Relaxed structures: WSeS on MoSeTe

In the stack, the two sheets are strained by up to about 3% to share a cell.

The stack (Mo12S13Se25Te12W13), relaxed in r2SCAN+rVV10:
75
Lattice="11.7673 0 0 -5.8836 10.1907 0 0 0 24.3455" pbc="T T F"
Se 1.961 0 6.99
Se 7.845 0 6.991
Se -0.981 1.698 6.99
Se 4.903 1.698 6.991
Se 1.961 3.397 6.99
Se 7.845 3.397 6.991
Se -0.981 5.095 6.991
Se 4.903 5.096 6.99
Se -3.922 6.794 6.99
Se 1.961 6.794 6.99
Se -0.981 8.492 6.99
Se 4.903 8.492 6.99
Mo -0.001 0 8.604
Mo 5.884 0.001 8.605
Mo 2.942 1.7 8.605
Mo 8.824 1.698 8.605
Mo -0.001 3.397 8.606
Mo 5.884 3.397 8.605
Mo -2.941 5.095 8.605
Mo 2.942 5.095 8.606
Mo 0 6.794 8.606
Mo 5.884 6.793 8.604
Mo -2.941 8.493 8.604
Mo 2.941 8.491 8.605
Te 1.96 0.003 10.463
Te 4.903 1.701 10.471
Te 10.782 1.697 10.467
Te 1.959 3.398 10.47
Te 7.845 3.396 10.472
Te -0.981 5.096 10.471
Te 4.906 5.093 10.47
Te -3.919 6.794 10.466
Te 1.962 6.792 10.472
Te -0.979 8.496 10.469
Te 4.903 8.488 10.465
Te 1.96 10.19 10.471
S 5.29 0.428 14.123
S 8.458 1.217 14.122
S -0.139 2.001 14.127
S 3.028 2.782 14.124
S 6.192 3.567 14.121
S -2.406 4.351 14.122
S 0.763 5.135 14.121
S 3.928 5.92 14.123
S 7.095 6.702 14.128
S -1.501 7.483 14.125
S 1.667 8.271 14.122
S 4.836 9.058 14.13
S -3.762 9.836 14.131
W 0.311 0.171 15.647
W 3.479 0.953 15.646
W 6.646 1.738 15.644
W 9.815 2.523 15.645
W 1.216 3.306 15.645
W 4.383 4.09 15.644
W 7.551 4.873 15.644
W -1.047 5.657 15.645
W 2.12 6.441 15.645
W 5.287 7.226 15.646
W -3.311 8.008 15.647
W -0.142 8.792 15.645
W 3.025 9.578 15.645
Se 5.289 0.432 17.336
Se 8.457 1.215 17.336
Se -0.143 1.999 17.336
Se 3.026 2.783 17.337
Se 6.193 3.567 17.336
Se -2.405 4.351 17.336
Se 0.763 5.135 17.336
Se 3.931 5.919 17.336
Se 7.099 6.703 17.337
Se -1.501 7.486 17.336
Se 1.668 8.27 17.336
Se 4.836 9.054 17.337
Se -3.763 9.838 17.337
